Relaxed structures: Fm-3m ZrB12(111) on Fd-3m NdMg2(111)

4 cells of ZrB12(111) on 3 of NdMg2(111), with [1-10] along [1-21]; the film is strained by +1.4% and +1.4% in the plane and −0.1% along its normal. The learned potential PET-MAD placed the film on the substrate, for up to three pairs of terminations. DFT then relaxed up to 6 Å on each side of the interface, with the rest of the substrate held and the rest of the film rigid, and the same atoms of each slab alone.

The interface (144 B, 36 Mg, 18 Nd and 12 Zr atoms), relaxed in r2SCAN+rVV10:
210
Lattice="0 10.5976 0 -9.1778 -5.2988 0 0 0 40.32" pbc="T T F"
Nd -3.066 1.756 7.396
Nd -6.125 7.055 7.396
Nd -0.007 7.055 7.396
Mg -6.125 -0.005 7.725
Mg -0.007 -0.005 7.725
Mg -3.066 5.294 7.725
Nd -6.118 3.53 8.472
Nd 0.001 3.53 8.472
Nd -3.058 8.829 8.472
Mg -6.116 -1.769 10.342
Mg -7.648 0.881 10.349
Mg -4.588 0.879 10.345
Mg -1.529 0.881 10.349
Mg -9.175 3.53 10.342
Mg -3.056 3.53 10.342
Mg -7.647 6.177 10.345
Mg -4.589 6.18 10.349
Mg -1.529 6.177 10.345
Nd -3.059 -1.766 12.249
Nd -6.119 3.532 12.249
Nd 0 3.532 12.249
Mg -6.119 -3.533 12.874
Mg -3.059 1.766 12.874
Mg 0 7.065 12.874
Nd -6.119 0 13.498
Nd 0 0 13.498
Nd -3.059 5.299 13.498
Mg -7.648 -2.649 15.372
Mg -4.589 -2.649 15.372
Mg -3.059 0 15.372
Mg -7.648 2.649 15.372
Mg -4.589 2.649 15.372
Mg -1.53 2.649 15.372
Mg -6.119 5.299 15.372
Mg 0 5.299 15.372
Mg -1.53 7.948 15.372
Nd -0.001 0.011 17.146
Nd -3.061 5.296 17.144
Nd -6.109 -0.006 17.152
Mg -3.068 -1.758 17.799
Mg -6.136 3.541 17.799
Mg -0.007 3.544 17.798
Nd -6.113 -3.527 19.353
Nd -3.056 1.767 19.418
Nd -9.17 1.772 19.554
Mg -7.668 4.452 20.15
Mg -9.174 -3.558 20.198
Mg -7.607 -0.874 20.151
Mg -4.612 -0.863 20.196
Mg -1.503 -0.851 20.162
Mg -6.101 1.739 20.16
Mg -4.56 4.434 20.196
Mg -1.56 4.421 20.163
Mg -3.069 7.029 20.151
B -7.619 -4.393 21.744
B -7.623 -2.663 21.74
B -6.113 5.33 21.736
B -4.614 6.192 21.748
B -4.606 -2.654 21.751
B -9.175 -1.773 21.833
B -6.106 -1.79 21.757
B -3.057 -1.756 21.828
B -3.047 0 21.774
B -7.641 0.901 21.794
B -4.588 0.891 21.788
B -1.523 0.883 21.8
B -7.645 2.638 21.783
B -4.591 2.651 21.781
B -1.529 2.661 21.771
B -6.103 3.543 21.84
B -3.047 3.532 21.785
B -0.008 5.312 21.792
B -1.511 6.178 21.802
B -1.512 7.96 21.781
B -0.006 8.827 21.793
B -9.173 -5.28 21.879
B -6.103 0.003 21.867
B -3.066 5.292 21.869
B -7.136 -1.781 23.246
B -7.136 5.303 23.244
B -4.088 7.053 23.247
B -8.685 -0.874 23.289
B -7.153 0.021 23.299
B -2.553 0.862 23.273
B -4.091 1.769 23.273
B -2.534 2.653 23.271
B -7.148 3.505 23.288
B -8.684 4.388 23.3
B -2.526 6.167 23.3
B -2.523 7.943 23.285
Zr -0.002 7.066 23.725
Zr -9.133 -3.516 23.756
Zr -4.601 -0.917 23.756
Zr -4.588 4.464 23.755
B -6.639 -2.644 24.62
B -2.051 0.002 24.635
B -6.639 0.87 24.645
B -5.086 1.767 24.636
B -6.641 2.647 24.641
B -2.044 3.508 24.631
B -0.501 4.413 24.643
B -2.036 5.3 24.648
B -6.64 6.157 24.616
B -5.084 7.057 24.621
B -2.046 8.809 24.638
B -0.505 9.695 24.648
B -7.676 -2.64 26.078
B -9.149 -1.786 26.079
B -6.118 -1.741 26.077
B -9.149 0.012 26.078
B -6.114 -0.038 26.077
B -3.087 0.009 26.078
B -7.672 0.86 26.079
B -4.56 0.864 26.079
B -1.529 0.908 26.077
B -1.525 2.612 26.077
B -7.676 2.659 26.078
B -4.56 2.661 26.078
B -9.149 3.513 26.079
B -3.083 3.51 26.079
B -6.118 3.557 26.077
B -9.149 5.31 26.078
B -6.114 5.261 26.077
B -3.087 5.308 26.078
B -7.672 6.159 26.079
B -4.56 6.163 26.079
B -1.529 6.207 26.077
B -1.525 7.91 26.077
B -4.56 7.96 26.078
B -3.083 8.809 26.079
B -7.153 -3.537 27.527
B -5.6 -2.642 27.525
B -2.564 -0.888 27.527
B -1.011 0.007 27.525
B -5.6 0.864 27.525
B -7.153 1.762 27.527
B -5.6 2.657 27.525
B -1.011 3.514 27.525
B -2.564 4.411 27.527
B -1.011 5.306 27.525
B -5.6 6.163 27.525
B -1.011 8.812 27.525
Zr -7.649 -0.888 28.211
Zr -3.06 1.762 28.211
Zr -7.649 4.411 28.211
Zr -3.06 7.06 28.211
B -8.143 -3.539 28.884
B -5.105 -1.784 28.883
B -3.555 -0.889 28.884
B -5.104 0.006 28.882
B -0.516 0.865 28.883
B -8.143 1.76 28.884
B -0.515 2.656 28.882
B -5.105 3.515 28.883
B -3.555 4.409 28.884
B -5.104 5.305 28.882
B -0.516 6.164 28.883
B -0.515 7.955 28.882
B -7.621 -2.644 30.332
B -6.142 -1.788 30.332
B -6.14 0.011 30.331
B -3.033 0.005 30.332
B -7.621 0.865 30.333
B -4.592 0.907 30.332
B -1.553 0.862 30.332
B -4.592 2.617 30.332
B -7.621 2.655 30.332
B -1.552 2.661 30.331
B -6.142 3.511 30.332
B -3.033 3.514 30.333
B -0.003 3.556 30.332
B -6.14 5.31 30.331
B -3.033 5.304 30.332
B -0.003 5.266 30.332
B -7.621 6.163 30.333
B -4.592 6.206 30.332
B -1.553 6.16 30.332
B -4.592 7.916 30.332
B -1.552 7.959 30.331
B -3.033 8.813 30.333
B -0.003 8.855 30.332
B -0.003 10.565 30.332
B -8.671 -4.409 31.792
B -8.672 -2.661 31.792
B -4.082 -1.759 31.792
B -5.598 -0.887 31.792
B -4.083 -0.012 31.792
B -8.671 0.89 31.792
B -1.009 1.762 31.792
B -8.672 2.637 31.792
B -4.082 3.54 31.792
B -5.598 4.412 31.792
B -4.083 5.287 31.792
B -1.009 7.061 31.792
Zr -6.116 -3.529 32.226
Zr -1.527 -0.88 32.226
Zr -6.116 1.769 32.226
Zr -1.527 4.419 32.226
B -8.109 -1.693 33.01
B -6.72 -0.892 33.011
B -8.108 -0.088 33.001
B -3.52 0.957 33.01
B -2.131 1.758 33.011
B -3.519 2.562 33.001
B -8.109 3.606 33.01
B -6.72 4.407 33.011
B -8.108 5.211 33.001
B -3.52 6.255 33.01
B -2.131 7.056 33.011
B -3.519 7.86 33.001

The strained slab of Fm-3m ZrB12(111) alone (144 B and 12 Zr atoms), relaxed in r2SCAN+rVV10:
156
Lattice="0 10.5976 0 -9.1778 -5.2988 0 0 0 25.6" pbc="T T F"
B -6.208 -1.894 7.113
B -1.476 2.46 7.105
B -2.138 3.874 7.092
B -2.864 5.367 7.145
B -0.132 8.921 7.138
B -4.681 0.576 7.242
B -5.149 2.133 7.222
B -6.143 3.426 7.154
B -0.221 3.688 7.227
B -4.752 7.805 7.205
B -1.631 8.066 7.189
B -0.004 0.059 7.326
B -7.861 -4.243 7.434
B -6.218 -0.197 7.397
B -1.514 0.841 7.364
B -7.875 1.026 7.414
B -7.936 -2.534 7.535
B -3.231 -0.179 7.453
B -7.849 2.74 7.514
B -5.955 5.047 7.536
B -0.096 5.452 7.507
B -4.41 5.956 7.582
B -3.277 8.685 7.59
B -1.538 6.413 7.698
B -2.588 2.64 8.602
B -6.955 -1.629 8.709
B -8.622 -1.119 8.73
B -4.122 1.763 8.661
B -6.928 3.677 8.714
B -8.588 4.202 8.659
B -4.057 7.311 8.729
B -7.273 0.085 8.763
B -2.577 0.823 8.773
B -7.166 5.408 8.763
B -2.877 6.041 8.752
B -2.339 7.726 8.76
Zr -0.231 1.74 9.436
Zr -4.586 -0.708 9.517
Zr -9.089 1.757 9.595
Zr -4.588 4.293 9.6
B -6.587 -2.55 10.119
B -2.022 -0.055 10.124
B -6.659 0.915 10.123
B -5.069 1.747 10.106
B -6.579 2.708 10.12
B -2.078 3.441 10.066
B -0.521 4.336 10.096
B -2.124 5.226 10.102
B -6.645 6.252 10.127
B -5.073 7.156 10.115
B -1.973 8.735 10.11
B -0.438 9.648 10.083
B -7.666 -2.638 11.569
B -9.139 -1.784 11.57
B -6.108 -1.74 11.568
B -9.139 0.013 11.569
B -6.104 -0.036 11.568
B -3.077 0.011 11.569
B -7.662 0.862 11.571
B -4.55 0.866 11.57
B -1.519 0.909 11.568
B -1.516 2.613 11.568
B -7.666 2.66 11.569
B -4.55 2.663 11.569
B -9.139 3.515 11.57
B -3.074 3.511 11.571
B -6.108 3.559 11.568
B -9.139 5.312 11.569
B -6.104 5.263 11.568
B -3.077 5.31 11.569
B -7.662 6.161 11.571
B -4.55 6.164 11.57
B -1.519 6.208 11.568
B -1.516 7.912 11.568
B -4.55 7.962 11.569
B -3.074 8.81 11.571
B -7.143 -3.536 13.018
B -5.59 -2.64 13.016
B -2.554 -0.886 13.018
B -1.001 0.009 13.016
B -5.59 0.866 13.016
B -7.143 1.763 13.018
B -5.59 2.659 13.016
B -1.001 3.515 13.016
B -2.554 4.413 13.018
B -1.001 5.308 13.016
B -5.59 6.164 13.016
B -1.001 8.814 13.016
Zr -7.639 -0.886 13.702
Zr -3.05 1.763 13.702
Zr -7.639 4.413 13.702
Zr -3.05 7.062 13.702
B -8.134 -3.537 14.375
B -5.095 -1.782 14.374
B -3.545 -0.888 14.375
B -5.094 0.008 14.373
B -0.506 0.867 14.374
B -8.134 1.762 14.375
B -0.505 2.658 14.373
B -5.095 3.516 14.374
B -3.545 4.411 14.375
B -5.094 5.307 14.373
B -0.506 6.166 14.374
B -0.505 7.956 14.373
B -7.612 -2.642 15.823
B -6.132 -1.786 15.824
B -9.171 -1.741 15.823
B -9.171 -0.031 15.824
B -6.13 0.013 15.822
B -3.023 0.007 15.823
B -7.611 0.866 15.824
B -4.582 0.908 15.823
B -1.543 0.863 15.824
B -4.582 2.619 15.824
B -7.612 2.656 15.823
B -1.542 2.662 15.822
B -6.132 3.513 15.824
B -3.023 3.516 15.824
B -9.171 3.558 15.823
B -9.171 5.268 15.824
B -6.13 5.312 15.822
B -3.023 5.306 15.823
B -7.611 6.165 15.824
B -4.582 6.207 15.823
B -1.543 6.162 15.824
B -4.582 7.918 15.824
B -1.542 7.961 15.822
B -3.023 8.814 15.824
B -8.661 -4.407 17.283
B -8.662 -2.66 17.283
B -4.072 -1.758 17.283
B -5.588 -0.885 17.283
B -4.073 -0.01 17.283
B -8.661 0.892 17.283
B -1 1.764 17.283
B -8.662 2.639 17.283
B -4.072 3.541 17.283
B -5.588 4.413 17.283
B -4.073 5.288 17.283
B -1 7.063 17.283
Zr -6.106 1.771 17.717
Zr -1.517 4.42 17.717
Zr -6.106 7.07 17.717
Zr -1.517 9.719 17.717
B -8.099 -1.691 18.501
B -6.71 -0.89 18.502
B -8.098 -0.086 18.492
B -3.51 0.958 18.501
B -2.121 1.759 18.502
B -3.509 2.563 18.492
B -8.099 3.608 18.501
B -6.71 4.409 18.502
B -8.098 5.213 18.492
B -3.51 6.257 18.501
B -2.121 7.058 18.502
B -3.509 7.862 18.492

The interface (144 B, 36 Mg, 18 Nd and 12 Zr atoms), relaxed in r2SCAN+rVV10:
210
Lattice="0 10.5976 0 -9.1778 -5.2988 0 0 0 40.32" pbc="T T F"
Mg -7.654 -4.418 7.158
Mg -6.131 -1.782 7.161
Mg -7.67 0.88 7.156
Mg -4.595 0.881 7.158
Mg -1.552 0.88 7.156
Mg -3.072 3.517 7.161
Mg -4.611 6.179 7.156
Mg -1.536 6.18 7.158
Mg -0.013 8.816 7.161
Nd -3.073 -1.773 8.981
Nd -6.133 3.526 8.981
Nd -0.014 3.526 8.981
Mg -3.065 1.761 9.634
Mg -6.124 7.06 9.634
Mg -0.005 7.06 9.634
Nd -6.125 0.003 10.177
Nd -0.006 0.003 10.177
Nd -3.065 5.302 10.177
Mg -7.648 -2.649 12.133
Mg -4.589 -2.649 12.133
Mg -3.059 0 12.133
Mg -7.648 2.649 12.133
Mg -4.589 2.649 12.133
Mg -1.53 2.649 12.133
Mg -6.119 5.299 12.133
Mg 0 5.299 12.133
Mg -1.53 7.948 12.133
Nd -6.119 0 14.006
Nd 0 0 14.006
Nd -3.059 5.299 14.006
Mg -3.059 -1.766 14.631
Mg -6.119 3.532 14.631
Mg 0 3.533 14.631
Nd -6.138 -3.525 15.323
Nd -3.082 1.779 15.315
Nd -0.009 7.079 15.326
Mg -7.603 -0.853 17.064
Mg -6.123 1.734 17.114
Mg -0.019 1.711 17.067
Mg -7.673 4.444 17.114
Mg -4.564 4.436 17.119
Mg -1.578 4.449 17.057
Mg -4.612 -0.878 17.153
Mg -1.517 -0.869 17.156
Mg -3.054 7.046 17.152
Nd -3.076 1.692 19.534
Nd -0.014 7.128 19.536
Nd -6.02 7.043 19.555
Nd -0.012 3.534 19.778
Mg -9.172 -5.265 19.858
Mg -6.152 -0.028 19.85
Nd -6.133 3.538 19.909
Mg -3.012 5.268 19.856
Nd -3.066 -1.77 20.029
B -7.649 -2.622 21.73
B -7.653 -0.878 21.731
B -0.028 1.767 21.709
B -1.544 4.42 21.721
B -1.539 2.633 21.755
B -0.038 5.309 21.757
B -4.631 -2.665 21.919
B -4.62 -0.839 21.876
B -3.089 0.044 21.902
B -6.138 1.719 21.899
B -7.715 2.643 21.9
B -4.571 2.625 21.898
B -4.56 4.44 21.905
B -7.701 4.454 21.915
B -6.128 5.351 21.909
B -3.104 7.034 21.884
B -1.509 7.938 21.902
B -1.496 9.704 21.876
B -9.172 1.722 22.046
B -3.042 1.808 22.043
B -9.164 -5.205 22.11
B -6.189 -3.518 22.06
B -6.216 -0.006 22.093
B -3.017 5.233 22.104
B -7.128 -1.741 23.264
B -0.986 1.695 23.262
B -1.116 5.282 23.265
B -5.572 -2.65 23.432
B -5.543 -0.902 23.416
B -1.099 -0.082 23.419
B -2.586 0.838 23.421
B -5.601 2.636 23.365
B -7.174 3.508 23.369
B -5.633 4.435 23.369
B -2.604 6.263 23.424
B -1.066 7.097 23.422
Zr -3.076 -1.763 23.782
Zr -7.632 0.981 23.991
Zr -3.178 3.509 24.01
Zr -7.578 6.11 24.024
B -8.149 -1.743 24.676
B -5.123 1.774 24.744
B -0.506 2.587 24.672
B -8.159 3.526 24.748
B -0.581 4.404 24.675
B -5.125 5.269 24.746
B -5.096 -0.015 24.761
B -3.574 0.885 24.765
B -3.594 6.195 24.769
B -5.132 7.058 24.772
B -0.525 7.918 24.765
B -0.549 9.683 24.764
B -6.163 -3.528 26.186
B -7.636 -2.673 26.187
B -4.605 -2.629 26.185
B -7.636 -0.876 26.186
B -4.602 -0.926 26.185
B -1.574 -0.878 26.186
B -6.16 -0.027 26.188
B -3.047 -0.024 26.187
B -0.016 0.02 26.185
B -0.013 1.724 26.185
B -6.163 1.771 26.186
B -3.047 1.773 26.186
B -7.636 2.625 26.187
B -1.571 2.622 26.188
B -4.605 2.669 26.185
B -7.636 4.423 26.186
B -4.602 4.373 26.185
B -1.574 4.42 26.186
B -6.16 5.271 26.188
B -3.047 5.275 26.187
B -0.016 5.319 26.185
B -0.013 7.022 26.185
B -3.047 7.072 26.186
B -1.571 7.921 26.188
B -8.676 -2.673 27.633
B -8.677 -0.88 27.633
B -4.088 -0.024 27.633
B -5.64 0.874 27.635
B -4.088 1.769 27.633
B -8.676 2.626 27.633
B -1.051 3.523 27.635
B -8.677 4.418 27.633
B -4.088 5.275 27.633
B -5.64 6.172 27.635
B -4.088 7.068 27.633
B -1.051 8.822 27.635
Zr -6.137 -1.776 28.319
Zr -1.548 0.874 28.319
Zr -6.137 3.523 28.319
Zr -1.548 6.173 28.319
B -8.18 -3.531 28.99
B -3.591 -0.881 28.99
B -8.181 -0.022 28.991
B -6.631 0.872 28.992
B -8.18 1.768 28.99
B -3.592 2.627 28.991
B -2.042 3.522 28.992
B -3.591 4.417 28.99
B -8.181 5.276 28.991
B -6.631 6.171 28.992
B -3.592 7.926 28.991
B -2.042 8.82 28.992
B -7.668 -2.631 30.44
B -7.669 -0.92 30.441
B -4.628 -0.877 30.439
B -6.109 -0.023 30.441
B -3.079 0.019 30.44
B -3.08 1.729 30.441
B -6.109 1.767 30.44
B -0.039 1.773 30.439
B -4.629 2.623 30.441
B -1.52 2.626 30.441
B -7.668 2.668 30.44
B -7.669 4.379 30.441
B -4.628 4.422 30.439
B -1.52 4.416 30.44
B -6.109 5.275 30.441
B -3.079 5.318 30.44
B -0.041 5.272 30.441
B -3.08 7.028 30.441
B -6.109 7.066 30.44
B -0.039 7.072 30.439
B -4.629 7.922 30.441
B -1.52 7.925 30.441
B -1.52 9.715 30.44
B -0.041 10.571 30.441
B -8.675 -4.424 31.9
B -7.159 -3.549 31.9
B -4.086 -1.775 31.9
B -2.57 -0.9 31.9
B -7.158 0.002 31.9
B -8.675 0.875 31.9
B -7.159 1.75 31.9
B -2.57 2.652 31.9
B -4.086 3.524 31.9
B -2.57 4.399 31.9
B -7.158 5.301 31.9
B -2.57 7.95 31.9
Zr -4.603 0.881 32.334
Zr -0.015 3.531 32.334
Zr -4.603 6.18 32.334
Zr -0.015 8.83 32.334
B -6.596 -2.581 33.118
B -5.207 -1.78 33.119
B -6.595 -0.976 33.109
B -2.007 0.069 33.118
B -0.618 0.87 33.119
B -2.006 1.674 33.109
B -6.596 2.718 33.118
B -5.207 3.519 33.119
B -6.595 4.323 33.109
B -2.007 5.368 33.118
B -0.618 6.168 33.119
B -2.006 6.972 33.109
